Relaxed point defects in Cd5SeS4 (R3m)

Each is one defect in a periodic cell, named by the atoms that it adds and removes. Nearby atoms may have rearranged, and its site needn't be the most stable one. Unless it was free, the lattice is the bulk crystal's, which may come from another functional.

Cu in place of one Cd atom (Cd34CuS28Se7, charge +1, atomic moments summing to 1.5 μB), relaxed in r2SCAN+rVV10:
70
Lattice="-8.3411 -7.2236 0 2.0853 -10.8354 0 0 -2.4079 17.0432" pbc="T T T"
Cd -4.174 -14.443 0.006
Cd -6.26 -10.834 0.034
Cd 2.081 -10.814 0.043
Cd -4.168 -7.22 0.003
Cd -0.003 -7.214 0.025
Cd -2.08 -3.609 0.043
Cd -2.106 -10.847 0.052
S -4.161 -14.455 2.523
S -4.169 -7.223 2.52
S -0.012 -7.229 2.542
S -6.261 -18.033 2.562
S -2.125 -10.87 2.576
S -6.262 -10.839 2.554
S -2.047 -3.617 2.564
Cd -6.253 -15.62 3.392
Cd -4.211 -12.078 3.436
Cd -0.001 -12.037 3.377
Cd -6.256 -8.422 3.363
Cd -2.096 -8.442 3.364
Cd -4.157 -4.815 3.356
Cd 0.023 -4.844 3.444
S -6.231 -15.431 5.92
S 0.027 -12.015 5.91
S -2.12 -8.479 5.897
S -6.282 -8.402 5.896
S -4.137 -4.801 5.885
S -4.333 -12.183 5.989
S 0.132 -4.947 5.983
Cd -4.185 -16.791 6.682
Cu -6.266 -13.246 6.685
Cd -2.1 -13.214 6.693
Cd -4.228 -9.698 6.702
Cd 0.052 -9.567 6.686
Cd -2.062 -6.043 6.694
Cd 0.006 -2.483 6.699
S -6.244 -13.207 8.998
S -4.176 -16.843 9.219
S -2.081 -13.226 9.229
S -4.174 -9.637 9.232
S 0.023 -9.611 9.222
S -2.088 -6.021 9.229
S -0.007 -2.416 9.234
Cd -6.25 -18.067 10.037
Cd -4.208 -14.407 9.965
Cd -6.262 -10.869 10
Cd -2.069 -10.818 10.033
Cd -4.18 -7.223 10.026
Cd 0.047 -7.178 9.971
Cd -2.097 -3.616 10.042
S -4.183 -14.439 12.523
S -6.256 -10.857 12.548
S 0.022 -7.205 12.526
S -6.258 -18.066 12.584
S -2.078 -10.828 12.58
S -4.172 -7.226 12.573
S -2.091 -3.611 12.589
Cd -6.252 -15.651 13.359
Cd -2.104 -15.65 13.359
Cd -4.164 -12.045 13.366
Cd -0.002 -12.044 13.397
Cd -6.255 -8.45 13.356
Cd -2.064 -8.413 13.352
Cd -0.002 -4.817 13.383
Se -6.259 -15.651 16.019
Se -2.079 -15.659 16.024
Se -4.173 -12.051 16.025
Se -6.26 -8.436 16.018
Se -2.079 -8.417 16.015
Se 0.001 -4.805 16.044
Se -0.018 -12.048 16.056

Cu in place of one Cd atom (Cd34CuS28Se7, atomic moments summing to 0.8 μB), relaxed in r2SCAN+rVV10:
70
Lattice="-8.3411 -7.2236 0 2.0853 -10.8354 0 0 -2.4079 17.0432" pbc="T T T"
Cd -6.258 -18.044 0.021
Cd -2.108 -10.852 0.034
Cd -6.26 -10.839 0.019
Cd -0.004 -7.218 0
Cd -2.079 -3.612 0.019
S -4.164 -14.45 2.513
S -6.262 -10.836 2.55
S -4.172 -7.219 2.517
S -0.015 -7.226 2.528
S -6.261 -18.032 2.553
S -2.123 -10.864 2.571
S -2.051 -3.615 2.553
Cd -4.16 -4.809 3.341
Cd -6.256 -15.619 3.375
Cd -4.209 -12.075 3.426
Cd -0.001 -12.038 3.362
Cd -6.258 -8.421 3.352
Cd -2.096 -8.437 3.351
Cd 0.019 -4.843 3.43
S -6.232 -15.411 5.901
S 0.03 -12.006 5.904
S -2.122 -8.474 5.891
S -6.282 -8.393 5.893
S -4.137 -4.794 5.879
S -4.328 -12.174 5.972
S 0.134 -4.94 5.965
Cd -4.195 -16.774 6.67
Cu -6.26 -13.226 6.692
Cd -2.1 -13.203 6.686
Cd -4.229 -9.7 6.694
Cd 0.063 -9.552 6.672
Cd -2.055 -6.034 6.684
Cd 0.009 -2.486 6.691
S -6.243 -13.196 9.017
S -4.176 -16.828 9.212
S -2.076 -13.217 9.226
S -4.173 -9.626 9.229
S 0.025 -9.598 9.213
S -2.085 -6.013 9.223
S -0.001 -2.406 9.229
Cd -6.247 -18.056 10.04
Cd -4.212 -14.39 9.977
Cd -6.257 -10.867 10.018
Cd -2.065 -10.806 10.037
Cd -4.18 -7.21 10.03
Cd 0.058 -7.163 9.98
Cd -2.089 -3.608 10.049
S -4.181 -14.434 12.531
S 0.018 -7.203 12.531
S -6.26 -18.059 12.583
S -6.256 -10.848 12.56
S -2.078 -10.823 12.58
S -4.175 -7.219 12.572
S -2.089 -3.608 12.589
Cd -6.253 -15.643 13.381
Cd -2.105 -15.643 13.382
Cd -4.165 -12.039 13.391
Cd -0.002 -12.039 13.419
Cd -6.257 -8.441 13.381
Cd -2.068 -8.406 13.371
Cd -0.001 -4.815 13.408
Se -2.079 -15.652 16.031
Se -6.261 -15.644 16.025
Se -4.175 -12.043 16.037
Se -6.261 -8.429 16.025
Se -2.082 -8.414 16.019
Se -0.021 -12.044 16.064
Se 0.002 -4.802 16.051
Cd -4.172 -16.854 17.028
Cd -4.166 -9.628 17.029

Cu in place of one Cd atom (Cd34CuS28Se7, charge +2, atomic moments summing to 0.8 μB), relaxed in r2SCAN+rVV10:
70
Lattice="-8.3411 -7.2236 0 2.0853 -10.8354 0 0 -2.4079 17.0432" pbc="T T T"
Cd -2.103 -10.814 0
Cd -2.09 -3.585 0.022
S -6.264 -18.051 2.529
S -4.119 -14.379 2.534
S -6.261 -10.764 2.503
S -2.109 -10.82 2.52
S -4.13 -7.194 2.509
S -0.031 -7.141 2.54
S -2.077 -3.571 2.54
Cd -6.249 -15.596 2.774
Cd -0.041 -12.005 3.349
Cd -6.212 -8.366 3.322
Cd -2.079 -8.436 3.344
Cd -4.14 -4.813 3.344
Cd -4.212 -11.962 3.371
Cd 0.027 -4.72 3.382
S -4.278 -12.022 5.894
S 0.013 -11.941 5.881
S -2.102 -8.378 5.878
S -6.298 -8.291 5.857
S 0.117 -4.802 5.904
S -4.135 -4.734 5.877
Cu -6.248 -12.923 6.476
Cd -2.124 -13.137 6.645
Cd -4.236 -9.586 6.61
Cd -2.02 -5.946 6.645
Cd 0.006 -2.377 6.625
Cd -4.017 -16.799 6.833
S -6.248 -15.233 6.806
Cd -0.126 -9.604 6.826
S -6.256 -14.06 8.539
S -2.111 -13.344 9.18
S -4.109 -9.701 9.166
S -2.043 -6.039 9.186
S -0.051 -2.461 9.173
S -4.121 -17.086 9.325
S -0.09 -9.814 9.323
Cd -4.079 -14.668 9.999
Cd -0.095 -7.396 9.995
Cd -6.305 -18.14 10.104
Cd -2.165 -11.022 10.146
Cd -4.024 -7.316 10.084
Cd -2.109 -3.663 10.07
Cd -6.252 -10.323 10.197
S -4.219 -14.444 12.502
S 0.05 -7.217 12.499
S -6.244 -18.106 12.626
S -0.035 -14.443 12.583
S -6.265 -10.852 12.604
S -2.084 -10.842 12.644
S -4.155 -7.25 12.602
Cd -6.256 -15.688 13.391
Cd -2.133 -15.658 13.353
Cd -4.161 -12.067 13.395
Cd -2.033 -8.41 13.377
Cd -0.051 -4.832 13.358
Cd 0 -12.056 13.45
Cd -6.232 -8.432 13.482
Se -6.251 -15.648 16.033
Se -2.056 -15.613 15.994
Se -4.183 -12.034 16.023
Se -2.098 -8.384 16.012
Se -0.006 -4.84 15.994
Se 0.003 -12.012 16.088
Se -6.261 -8.405 16.107
Cd -4.121 -16.79 17.024
Cd -6.262 -13.234 17.03
Cd -4.151 -9.631 17.03
Cd -0.035 -9.575 17.029
Cd -0.01 -2.458 17.016

Cu in place of one Cd atom (Cd79CuS64Se16, charge -1), loosely relaxed in r2SCAN+rVV10:
160
Lattice="-16.6823 0 0 -8.3411 -14.4473 0 -8.3411 4.8158 17.0432" pbc="T T T"
Cu -16.685 0.001 0.1
S -16.685 0 2.348
S -22.945 -10.83 2.518
S -18.771 -10.833 2.531
S -14.598 -10.835 2.53
S -10.426 -10.833 2.515
S -20.855 -7.224 2.527
S -16.681 -7.221 2.53
S -12.511 -7.223 2.527
S -8.343 -7.22 2.527
S -18.772 -3.615 2.517
S -14.59 -3.609 2.514
S -10.424 -3.61 2.526
S -6.259 -3.613 2.527
S -12.511 0.001 2.517
S -8.342 0.002 2.527
S -4.174 -0.005 2.516
Cd -25.028 -12.11 3.277
Cd -20.869 -12.043 3.33
Cd -16.685 -12.039 3.345
Cd -12.502 -12.048 3.328
Cd -22.943 -8.439 3.33
Cd -18.769 -8.424 3.345
Cd -14.596 -8.426 3.345
Cd -10.426 -8.442 3.328
Cd -20.845 -4.81 3.33
Cd -16.679 -4.799 3.328
Cd -12.521 -4.808 3.329
Cd -8.343 -4.815 3.336
Cd -18.712 -1.173 3.276
Cd -14.656 -1.168 3.276
Cd -10.44 -1.196 3.328
Cd -6.248 -1.199 3.329
S -25.024 -12.043 5.839
S -18.766 -1.203 5.838
S -14.599 -1.201 5.837
S -20.853 -12.036 5.874
S -16.684 -12.037 5.885
S -12.515 -12.038 5.873
S -22.936 -8.428 5.873
S -18.767 -8.426 5.885
S -14.599 -8.427 5.885
S -10.43 -8.429 5.872
S -20.851 -4.817 5.873
S -16.682 -4.816 5.872
S -12.515 -4.816 5.872
S -8.343 -4.814 5.878
S -10.428 -1.198 5.872
S -6.258 -1.199 5.873
Cd -25.024 -9.645 6.672
Cd -20.854 -9.632 6.703
Cd -16.684 -9.63 6.713
Cd -12.513 -9.634 6.702
Cd -22.937 -6.021 6.691
Cd -18.766 -6.016 6.702
Cd -14.599 -6.017 6.702
Cd -10.431 -6.022 6.691
Cd -20.844 -2.401 6.673
Cd -16.682 -2.398 6.67
Cd -12.524 -2.401 6.674
Cd -8.344 -2.403 6.691
Cd -18.762 1.199 6.671
Cd -14.606 1.199 6.671
Cd -10.431 1.206 6.703
Cd -6.256 1.205 6.703
S -25.021 -9.634 9.214
S -20.848 -9.633 9.239
S -16.682 -9.63 9.242
S -12.516 -9.633 9.239
S -22.93 -6.023 9.232
S -18.762 -6.021 9.238
S -14.6 -6.021 9.238
S -10.434 -6.024 9.232
S -20.851 -2.406 9.215
S -16.681 -2.406 9.213
S -12.513 -2.406 9.215
S -8.342 -2.398 9.232
S -18.766 1.204 9.213
S -14.597 1.204 9.213
S -10.426 1.21 9.238
S -6.256 1.21 9.239
Cd -27.107 -10.837 10.045
Cd -22.938 -10.837 10.047
Cd -25.023 -7.226 10.044
Cd -22.937 -3.61 10.045
Cd -18.766 -3.61 10.046
Cd -14.598 -3.61 10.046
Cd -10.429 -3.611 10.045
Cd -20.851 0.001 10.046
Cd -16.682 0 10.04
Cd -12.513 0 10.046
Cd -18.763 -10.832 10.085
Cd -14.602 -10.832 10.087
Cd -20.845 -7.227 10.073
Cd -16.682 -7.228 10.085
Cd -12.52 -7.228 10.075
Cd -8.342 0.01 10.074
S -27.107 -10.834 12.58
S -22.935 -10.835 12.582
S -18.76 -10.83 12.603
S -14.605 -10.828 12.605
S -25.022 -7.224 12.581
S -20.829 -7.234 12.606
S -16.682 -7.23 12.603
S -12.534 -7.236 12.608
S -22.936 -3.606 12.582
S -18.767 -3.609 12.581
S -14.598 -3.61 12.581
S -10.43 -3.61 12.582
S -20.852 0.005 12.582
S -16.682 0.002 12.578
S -12.512 0.002 12.581
S -8.342 0.027 12.607
Cd -27.115 -8.423 13.411
Cd -22.93 -8.425 13.412
Cd -25.024 -4.814 13.405
Cd -20.852 -4.821 13.413
Cd -16.684 -4.825 13.415
Cd -12.516 -4.823 13.414
Cd -22.943 -1.195 13.415
Cd -18.77 -1.202 13.406
Cd -14.596 -1.203 13.406
Cd -10.422 -1.198 13.412
Cd -20.862 2.417 13.415
Cd -16.681 2.411 13.405
Cd -12.501 2.414 13.418
Cd -18.752 -8.435 13.529
Cd -14.614 -8.435 13.532
Cd -8.343 2.427 13.53
Se -27.125 -8.432 16.048
Se -22.919 -8.439 16.049
Se -25.022 -4.811 16.044
Se -20.834 -4.823 16.05
Se -16.69 -4.808 16.048
Se -27.11 -1.185 16.049
Se -18.768 -1.196 16.041
Se -14.601 -1.202 16.041
Se -20.844 2.42 16.047
Se -16.677 2.408 16.04
Se -12.511 2.401 16.049
Se -31.471 -8.531 16.137
Se -18.581 -8.543 16.135
Se -29.219 -4.826 16.051
Se -22.934 -1.171 16.051
Se -25.024 2.632 16.133
Cd -29.285 -9.58 17.014
Cd -25.025 -9.625 17.037
Cd -20.766 -9.602 17.012
Cd -31.303 -6.11 17.016
Cd -18.76 -6.121 17.012
Cd -27.119 -6.017 17.04
Cd -22.931 -6.024 17.039
Cd -25.018 -2.394 17.039
Cd -20.86 -2.408 17.037
Cd -16.687 -2.418 17.039
Cd -12.51 -2.411 17.038
Cd -18.778 1.216 17.038
Cd -14.584 1.21 17.039
Cd -27.027 1.259 17.014
Cd -23.007 1.277 17.01
